Relaxed structures from a DFT study of SiMe3(NHSiMe3) adsorbed on 4H-SiC(0001), with one H on each top Si atom

They can include metastable forms and reference structures, such as a clean host or a free molecule. Learned potentials proposed many of the starting structures, and made any amorphous part.

A slab (C82H57NSi78), relaxed in r2SCAN+rVV10 with the first 57 atoms held:
218
Lattice="13.4033 0 0 -6.7016 11.6076 0 0 0 35" pbc="T T F"
H 0 0 5
H 5.291 0.611 5
H 10.582 1.222 5
H 2.469 1.833 5
H 7.76 2.444 5
H -0.353 3.055 5
H 4.938 3.666 5
H 10.229 4.277 5
H 2.116 4.887 5
H 7.407 5.498 5
H -0.705 6.109 5
H 4.585 6.72 5
H -3.527 7.331 5
H 1.764 7.942 5
H 7.054 8.553 5
H -1.058 9.164 5
H 4.233 9.775 5
H -3.88 10.386 5
H 1.411 10.997 5
C 0 0 6.098
C 5.291 0.611 6.098
C 10.582 1.222 6.098
C 2.469 1.833 6.098
C 7.76 2.444 6.098
C -0.353 3.055 6.098
C 4.938 3.666 6.098
C 10.229 4.277 6.098
C 2.116 4.887 6.098
C 7.407 5.498 6.098
C -0.705 6.109 6.098
C 4.585 6.72 6.098
C -3.527 7.331 6.098
C 1.764 7.942 6.098
C 7.054 8.553 6.098
C -1.058 9.164 6.098
C 4.233 9.775 6.098
C -3.88 10.386 6.098
C 1.411 10.997 6.098
Si 3.527 0.407 6.729
Si 8.818 1.018 6.729
Si 0.705 1.629 6.729
Si 5.996 2.24 6.729
Si 11.287 2.851 6.729
Si 3.175 3.462 6.729
Si 8.465 4.073 6.729
Si 0.353 4.684 6.729
Si 5.644 5.295 6.729
Si -2.469 5.906 6.729
Si 2.822 6.517 6.729
Si 8.113 7.128 6.729
Si 0 7.738 6.729
Si 5.291 8.349 6.729
Si -2.822 8.96 6.729
Si 2.469 9.571 6.729
Si -5.644 10.182 6.729
Si -0.353 10.793 6.729
Si 4.938 11.404 6.729
C 3.527 0.407 8.617
C 8.818 1.018 8.617
C 0.706 1.629 8.617
C 5.996 2.24 8.617
C 11.287 2.851 8.617
C 3.175 3.462 8.617
C 8.465 4.073 8.617
C 0.353 4.684 8.617
C 5.644 5.295 8.617
C -2.469 5.906 8.617
C 2.822 6.517 8.617
C 8.113 7.127 8.617
C 0 7.738 8.617
C 5.291 8.349 8.617
C -2.822 8.96 8.617
C 2.469 9.571 8.617
C -5.644 10.182 8.617
C -0.353 10.793 8.617
C 4.938 11.404 8.617
Si 0 0 9.245
Si 5.291 0.611 9.246
Si 10.582 1.222 9.246
Si 2.469 1.833 9.245
Si 7.76 2.444 9.246
Si -0.353 3.054 9.246
Si 4.938 3.666 9.246
Si 10.229 4.276 9.245
Si 2.116 4.888 9.245
Si 7.407 5.498 9.245
Si -0.705 6.109 9.245
Si 4.585 6.72 9.245
Si -3.527 7.331 9.246
Si 1.763 7.942 9.245
Si 7.055 8.553 9.245
Si -1.058 9.164 9.245
Si 4.232 9.775 9.245
Si -3.88 10.386 9.245
Si 1.411 10.997 9.246
C 0 0.001 11.128
C 5.291 0.611 11.129
C 10.582 1.222 11.13
C 2.47 1.833 11.128
C 7.76 2.444 11.129
C -0.352 3.054 11.129
C 4.938 3.666 11.129
C 10.229 4.276 11.128
C 2.117 4.888 11.129
C 7.407 5.498 11.129
C -0.705 6.109 11.129
C 4.585 6.72 11.128
C -3.527 7.331 11.129
C 1.763 7.942 11.129
C 7.055 8.553 11.128
C -1.058 9.164 11.129
C 4.232 9.775 11.127
C -3.88 10.385 11.129
C 1.411 10.997 11.129
Si 1.764 0.204 11.762
Si 7.054 0.815 11.764
Si 12.345 1.426 11.765
Si 4.233 2.036 11.764
Si 9.524 2.647 11.764
Si 1.412 3.258 11.763
Si 6.702 3.869 11.764
Si -1.411 4.481 11.763
Si 3.88 5.091 11.764
Si 9.171 5.702 11.764
Si 1.058 6.313 11.764
Si 6.349 6.923 11.762
Si -1.763 7.535 11.763
Si 3.527 8.145 11.762
Si -4.585 8.757 11.764
Si 0.705 9.367 11.764
Si 5.996 9.979 11.76
Si -2.116 10.589 11.764
Si 3.174 11.2 11.763
C 5.996 9.979 13.649
C 1.764 0.204 13.653
C 7.055 0.814 13.657
C 12.346 1.426 13.659
C 4.232 2.036 13.657
C 9.524 2.647 13.655
C 1.412 3.259 13.654
C 6.702 3.869 13.657
C -1.411 4.481 13.654
C 3.88 5.091 13.656
C 9.171 5.701 13.655
C 1.059 6.313 13.656
C 6.349 6.923 13.653
C -1.763 7.535 13.655
C 3.527 8.145 13.655
C -4.586 8.757 13.659
C 0.705 9.367 13.657
C -2.116 10.589 13.655
C 3.175 11.199 13.655
Si 5.291 0.611 14.273
Si 10.58 1.222 14.272
Si 2.468 1.833 14.272
Si 7.76 2.444 14.273
Si -0.351 3.058 14.272
Si 4.938 3.666 14.273
Si 10.23 4.276 14.272
Si 2.117 4.887 14.273
Si 7.408 5.499 14.272
Si -0.706 6.109 14.272
Si 4.586 6.72 14.271
Si -3.526 7.329 14.273
Si 1.764 7.942 14.273
Si 7.051 8.553 14.266
Si -1.059 9.164 14.273
Si 4.235 9.774 14.266
Si -3.879 10.388 14.271
Si 1.411 10.996 14.273
Si -6.7 11.605 14.271
H 5.289 0.609 15.764
H 10.57 1.219 15.761
H 2.464 1.83 15.763
H 7.762 2.443 15.764
H -0.345 3.07 15.76
H 4.938 3.666 15.764
H 10.231 4.274 15.763
H 2.116 4.886 15.763
H 7.407 5.503 15.763
H -0.707 6.109 15.762
H 4.588 6.723 15.762
H -3.521 7.323 15.762
H 1.767 7.944 15.763
H 7.032 8.556 15.756
H -1.061 9.163 15.763
H 4.246 9.771 15.758
H -3.877 10.398 15.761
H 1.414 10.996 15.764
H 6.711 11.588 15.762
H 12.366 1.472 17.337
H -4.688 8.847 17.365
H 3.474 10.912 17.695
H 6.018 9.745 18.099
H 2.373 0.165 18.233
C 12.405 1.598 18.421
H 7.925 7.673 18.421
C -4.816 8.543 18.405
H 0.016 1.916 18.676
H 11.722 2.412 18.683
H -3.839 8.221 18.774
C 3.519 11.119 18.768
N 6.322 10.313 18.878
H 9.506 0.313 18.972
Si 11.948 0.003 19.287
H 3.181 10.223 19.295
C -4.366 11.438 19.273
Si -5.483 9.944 19.445
H -3.346 11.21 19.592
H 1.985 0.67 19.878
C 12.022 0.313 21.129
C 7.908 9.41 21.239
H 13.013 0.652 21.442
H 11.313 1.097 21.406
H 7.268 8.537 21.382
H -4.486 9.142 21.563
H 5.076 11.025 21.704
H -5.855 10.196 21.904

A slab (C82H57NSi78), relaxed in r2SCAN+rVV10 with the first 57 atoms held:
218
Lattice="13.4033 0 0 -6.7016 11.6076 0 0 0 35" pbc="T T F"
H 0 0 5
H 5.291 0.611 5
H 10.582 1.222 5
H 2.469 1.833 5
H 7.76 2.444 5
H -0.353 3.055 5
H 4.938 3.666 5
H 10.229 4.277 5
H 2.116 4.887 5
H 7.407 5.498 5
H -0.705 6.109 5
H 4.585 6.72 5
H -3.527 7.331 5
H 1.764 7.942 5
H 7.054 8.553 5
H -1.058 9.164 5
H 4.233 9.775 5
H -3.88 10.386 5
H 1.411 10.997 5
C 0 0 6.098
C 5.291 0.611 6.098
C 10.582 1.222 6.098
C 2.469 1.833 6.098
C 7.76 2.444 6.098
C -0.353 3.055 6.098
C 4.938 3.666 6.098
C 10.229 4.277 6.098
C 2.116 4.887 6.098
C 7.407 5.498 6.098
C -0.705 6.109 6.098
C 4.585 6.72 6.098
C -3.527 7.331 6.098
C 1.764 7.942 6.098
C 7.054 8.553 6.098
C -1.058 9.164 6.098
C 4.233 9.775 6.098
C -3.88 10.386 6.098
C 1.411 10.997 6.098
Si 3.527 0.407 6.729
Si 8.818 1.018 6.729
Si 0.705 1.629 6.729
Si 5.996 2.24 6.729
Si 11.287 2.851 6.729
Si 3.175 3.462 6.729
Si 8.465 4.073 6.729
Si 0.353 4.684 6.729
Si 5.644 5.295 6.729
Si -2.469 5.906 6.729
Si 2.822 6.517 6.729
Si 8.113 7.128 6.729
Si 0 7.738 6.729
Si 5.291 8.349 6.729
Si -2.822 8.96 6.729
Si 2.469 9.571 6.729
Si -5.644 10.182 6.729
Si -0.353 10.793 6.729
Si 4.938 11.404 6.729
C 3.527 0.407 8.617
C 8.818 1.018 8.617
C 0.706 1.629 8.617
C 5.996 2.24 8.617
C 11.287 2.851 8.617
C 3.175 3.462 8.617
C 8.465 4.073 8.617
C 0.353 4.684 8.617
C 5.644 5.295 8.617
C -2.469 5.906 8.617
C 2.822 6.517 8.617
C 8.113 7.128 8.617
C 0 7.738 8.617
C 5.291 8.349 8.617
C -2.822 8.96 8.617
C 2.469 9.571 8.617
C -5.644 10.182 8.617
C -0.353 10.793 8.617
C 4.938 11.404 8.617
Si 0 0 9.245
Si 5.291 0.611 9.245
Si 10.581 1.222 9.246
Si 2.469 1.833 9.245
Si 7.76 2.444 9.245
Si -0.353 3.055 9.245
Si 4.938 3.666 9.246
Si 10.229 4.276 9.246
Si 2.116 4.888 9.245
Si 7.407 5.498 9.245
Si -0.705 6.109 9.246
Si 4.585 6.72 9.245
Si -3.527 7.331 9.246
Si 1.764 7.942 9.246
Si 7.054 8.553 9.246
Si -1.058 9.164 9.245
Si 4.232 9.775 9.245
Si -3.88 10.385 9.245
Si 1.411 10.997 9.246
C 0 0 11.128
C 5.291 0.611 11.129
C 10.581 1.222 11.129
C 2.469 1.833 11.129
C 7.76 2.444 11.129
C -0.353 3.054 11.129
C 4.938 3.666 11.129
C 10.229 4.276 11.129
C 2.116 4.887 11.129
C 7.407 5.498 11.128
C -0.705 6.109 11.129
C 4.585 6.72 11.129
C -3.527 7.331 11.129
C 1.764 7.942 11.129
C 7.055 8.553 11.129
C -1.058 9.164 11.128
C 4.232 9.775 11.129
C -3.88 10.385 11.128
C 1.411 10.996 11.129
Si 1.764 0.203 11.761
Si 7.055 0.815 11.764
Si 12.345 1.425 11.763
Si 4.233 2.036 11.764
Si 9.523 2.647 11.764
Si 1.411 3.258 11.763
Si 6.702 3.869 11.763
Si -1.411 4.48 11.764
Si 3.88 5.091 11.763
Si 9.171 5.702 11.764
Si 1.058 6.313 11.764
Si 6.349 6.923 11.763
Si -1.763 7.535 11.763
Si 3.527 8.146 11.764
Si -4.585 8.757 11.764
Si 0.706 9.367 11.764
Si 5.996 9.979 11.763
Si -2.116 10.589 11.762
Si 3.174 11.2 11.764
C 1.764 0.203 13.652
C 7.055 0.815 13.655
C 12.345 1.425 13.656
C 4.233 2.036 13.658
C 9.523 2.647 13.657
C 1.411 3.258 13.655
C 6.703 3.87 13.654
C -1.411 4.48 13.655
C 3.879 5.091 13.654
C 9.171 5.702 13.655
C 1.059 6.312 13.657
C 6.349 6.923 13.654
C -1.763 7.534 13.654
C 3.527 8.146 13.656
C -4.585 8.757 13.659
C 0.705 9.367 13.656
C 5.996 9.979 13.655
C -2.116 10.589 13.653
C 3.174 11.2 13.657
Si 0.001 -0.001 14.269
Si 5.292 0.609 14.273
Si 10.581 1.222 14.273
Si 2.468 1.831 14.268
Si 7.759 2.444 14.273
Si -0.353 3.055 14.271
Si 4.939 3.668 14.271
Si 10.229 4.277 14.273
Si 2.117 4.886 14.273
Si 7.407 5.499 14.273
Si -0.705 6.109 14.273
Si 4.585 6.72 14.272
Si -3.526 7.33 14.272
Si 1.764 7.942 14.273
Si 7.052 8.552 14.271
Si -1.058 9.163 14.271
Si 4.233 9.775 14.272
Si -3.878 10.388 14.269
Si 1.41 10.997 14.273
H 0.008 0 15.762
H 5.294 0.599 15.763
H 10.583 1.221 15.764
H 2.458 1.822 15.758
H 7.756 2.444 15.764
H -0.355 3.055 15.761
H 4.943 3.678 15.76
H 10.229 4.277 15.763
H 2.119 4.882 15.764
H 7.407 5.5 15.763
H -0.706 6.109 15.763
H 4.586 6.719 15.762
H -3.52 7.326 15.762
H 1.764 7.942 15.764
H 7.042 8.552 15.76
H -1.061 9.162 15.762
H 4.235 9.775 15.763
H -3.872 10.404 15.76
H 1.409 10.997 15.764
H 4.194 2.107 17.382
H -4.583 8.868 17.385
H 1.137 2.687 17.7
H -1.793 10.159 18.014
H -5.106 11.577 18.13
C 4.294 2.165 18.467
C -4.761 8.78 18.459
H 7.564 8.846 18.626
H 4.567 3.194 18.72
H 5.129 1.519 18.752
C 1.327 2.784 18.773
H -4.44 7.78 18.761
N 2.244 0.027 18.905
H 1.578 3.83 18.963
C -2.005 9.969 19.069
Si 2.707 1.646 19.315
H 0.395 2.56 19.297
H -1.616 8.979 19.32
Si -3.842 10.095 19.415
H -1.439 10.699 19.654
C 2.985 1.778 21.159
C -4.12 9.819 21.244
H 3.193 2.815 21.433
H 3.845 1.185 21.481
H -3.787 8.817 21.53
H -5.179 9.904 21.496
H 2.116 1.444 21.728
H -3.574 10.534 21.861

A slab (C82H57NSi78), relaxed in r2SCAN+rVV10 with the first 57 atoms held:
218
Lattice="13.4033 0 0 -6.7016 11.6076 0 0 0 35" pbc="T T F"
H 0 0 5
H 5.291 0.611 5
H 10.582 1.222 5
H 2.469 1.833 5
H 7.76 2.444 5
H -0.353 3.055 5
H 4.938 3.666 5
H 10.229 4.277 5
H 2.116 4.887 5
H 7.407 5.498 5
H -0.705 6.109 5
H 4.585 6.72 5
H -3.527 7.331 5
H 1.764 7.942 5
H 7.054 8.553 5
H -1.058 9.164 5
H 4.233 9.775 5
H -3.88 10.386 5
H 1.411 10.997 5
C 0 0 6.098
C 5.291 0.611 6.098
C 10.582 1.222 6.098
C 2.469 1.833 6.098
C 7.76 2.444 6.098
C -0.353 3.055 6.098
C 4.938 3.666 6.098
C 10.229 4.277 6.098
C 2.116 4.887 6.098
C 7.407 5.498 6.098
C -0.705 6.109 6.098
C 4.585 6.72 6.098
C -3.527 7.331 6.098
C 1.764 7.942 6.098
C 7.054 8.553 6.098
C -1.058 9.164 6.098
C 4.233 9.775 6.098
C -3.88 10.386 6.098
C 1.411 10.997 6.098
Si 3.527 0.407 6.729
Si 8.818 1.018 6.729
Si 0.705 1.629 6.729
Si 5.996 2.24 6.729
Si 11.287 2.851 6.729
Si 3.175 3.462 6.729
Si 8.465 4.073 6.729
Si 0.353 4.684 6.729
Si 5.644 5.295 6.729
Si -2.469 5.906 6.729
Si 2.822 6.517 6.729
Si 8.113 7.128 6.729
Si 0 7.738 6.729
Si 5.291 8.349 6.729
Si -2.822 8.96 6.729
Si 2.469 9.571 6.729
Si -5.644 10.182 6.729
Si -0.353 10.793 6.729
Si 4.938 11.404 6.729
C 3.527 0.407 8.617
C 8.818 1.018 8.617
C 0.705 1.629 8.617
C 5.996 2.24 8.617
C 11.287 2.851 8.617
C 3.175 3.462 8.617
C 8.465 4.073 8.617
C 0.353 4.684 8.617
C 5.644 5.295 8.617
C -2.469 5.906 8.617
C 2.822 6.516 8.617
C 8.113 7.128 8.617
C 0 7.738 8.617
C 5.291 8.349 8.617
C -2.822 8.96 8.617
C 2.469 9.571 8.617
C -5.644 10.182 8.617
C -0.353 10.793 8.617
C 4.938 11.404 8.617
Si 0 0 9.246
Si 5.291 0.611 9.246
Si 10.582 1.222 9.245
Si 2.469 1.833 9.245
Si 7.76 2.444 9.246
Si -0.353 3.055 9.246
Si 4.938 3.666 9.245
Si 10.229 4.277 9.246
Si 2.116 4.887 9.245
Si 7.407 5.498 9.246
Si -0.705 6.109 9.246
Si 4.585 6.72 9.246
Si -3.527 7.331 9.246
Si 1.764 7.942 9.245
Si 7.054 8.553 9.245
Si -1.058 9.164 9.245
Si 4.233 9.775 9.245
Si -3.88 10.386 9.245
Si 1.411 10.997 9.245
C 0 0 11.129
C 5.291 0.611 11.129
C 10.582 1.222 11.129
C 2.469 1.833 11.129
C 7.76 2.443 11.129
C -0.353 3.055 11.129
C 4.938 3.666 11.128
C 10.229 4.277 11.129
C 2.116 4.887 11.129
C 7.407 5.498 11.129
C -0.706 6.109 11.129
C 4.585 6.72 11.129
C -3.527 7.331 11.13
C 1.764 7.942 11.129
C 7.054 8.553 11.129
C -1.058 9.164 11.128
C 4.233 9.774 11.129
C -3.88 10.386 11.129
C 1.411 10.997 11.128
Si 1.764 0.204 11.764
Si 7.054 0.814 11.764
Si 12.345 1.426 11.764
Si 4.232 2.037 11.763
Si 9.523 2.647 11.764
Si 1.411 3.258 11.764
Si 6.702 3.869 11.764
Si -1.411 4.48 11.764
Si 3.88 5.09 11.763
Si 9.171 5.702 11.764
Si 1.058 6.312 11.763
Si 6.349 6.924 11.763
Si -1.764 7.535 11.764
Si 3.528 8.146 11.764
Si -4.586 8.757 11.764
Si 0.705 9.368 11.761
Si 5.996 9.978 11.764
Si -2.117 10.589 11.763
Si 3.175 11.201 11.762
C 1.764 0.204 13.656
C 7.054 0.814 13.658
C 12.345 1.426 13.657
C 4.232 2.037 13.653
C 9.523 2.647 13.656
C 1.411 3.259 13.656
C 6.702 3.869 13.656
C -1.411 4.48 13.656
C 3.88 5.09 13.654
C 9.171 5.702 13.657
C 1.058 6.313 13.656
C 6.35 6.924 13.654
C -1.764 7.535 13.656
C 3.528 8.146 13.658
C -4.586 8.757 13.657
C 0.705 9.367 13.652
C 5.997 9.979 13.655
C -2.117 10.588 13.654
C 3.175 11.201 13.652
Si 0 0 14.273
Si 5.288 0.611 14.271
Si 10.581 1.221 14.272
Si 2.47 1.833 14.272
Si 7.76 2.444 14.273
Si -0.353 3.055 14.274
Si 4.938 3.665 14.272
Si 10.229 4.276 14.273
Si 2.117 4.887 14.273
Si 7.407 5.498 14.273
Si -0.706 6.109 14.271
Si 4.587 6.718 14.271
Si -3.527 7.331 14.273
Si 1.763 7.943 14.269
Si 7.053 8.553 14.273
Si -1.057 9.165 14.269
Si 4.233 9.777 14.272
Si -3.88 10.386 14.272
Si 1.413 10.995 14.269
H 5.276 0.612 15.758
H 10.578 1.219 15.763
H 2.472 1.833 15.763
H 7.762 2.445 15.764
H -0.352 3.056 15.764
H 4.937 3.664 15.763
H 10.229 4.276 15.764
H 2.119 4.89 15.763
H 7.406 5.499 15.763
H -0.709 6.11 15.762
H 4.592 6.707 15.759
H -3.526 7.332 15.764
H 1.754 7.951 15.759
H 7.051 8.552 15.764
H -1.052 9.167 15.762
H 4.234 9.789 15.762
H -3.877 10.386 15.763
H 1.424 10.98 15.76
H 6.701 11.606 15.764
H 7.037 0.538 17.437
H 3.607 8.106 17.384
H 0.907 6.539 17.606
H 0.428 9.271 18.096
H 5.654 0.035 18.411
H 9.92 0.067 18.426
C 6.662 0.454 18.459
C 3.696 8.061 18.471
C 1.092 6.49 18.682
H 4.289 7.176 18.719
H 4.26 8.942 18.788
H 6.579 1.467 18.862
H 1.67 5.58 18.869
N 1.052 9.398 18.882
H 0.127 6.384 19.182
Si 2.007 8.007 19.278
C 9.535 0.083 19.449
Si 1.089 11.012 19.514
H 9.575 1.115 19.809
H 3.517 11.104 20.068
C 2.265 7.932 21.128
C 0.49 11.075 21.285
H 2.835 7.038 21.393
H -0.524 10.675 21.368
H 2.831 8.792 21.494
H 7.175 0.498 21.649
H 1.317 7.901 21.669
H 1.127 10.499 21.958
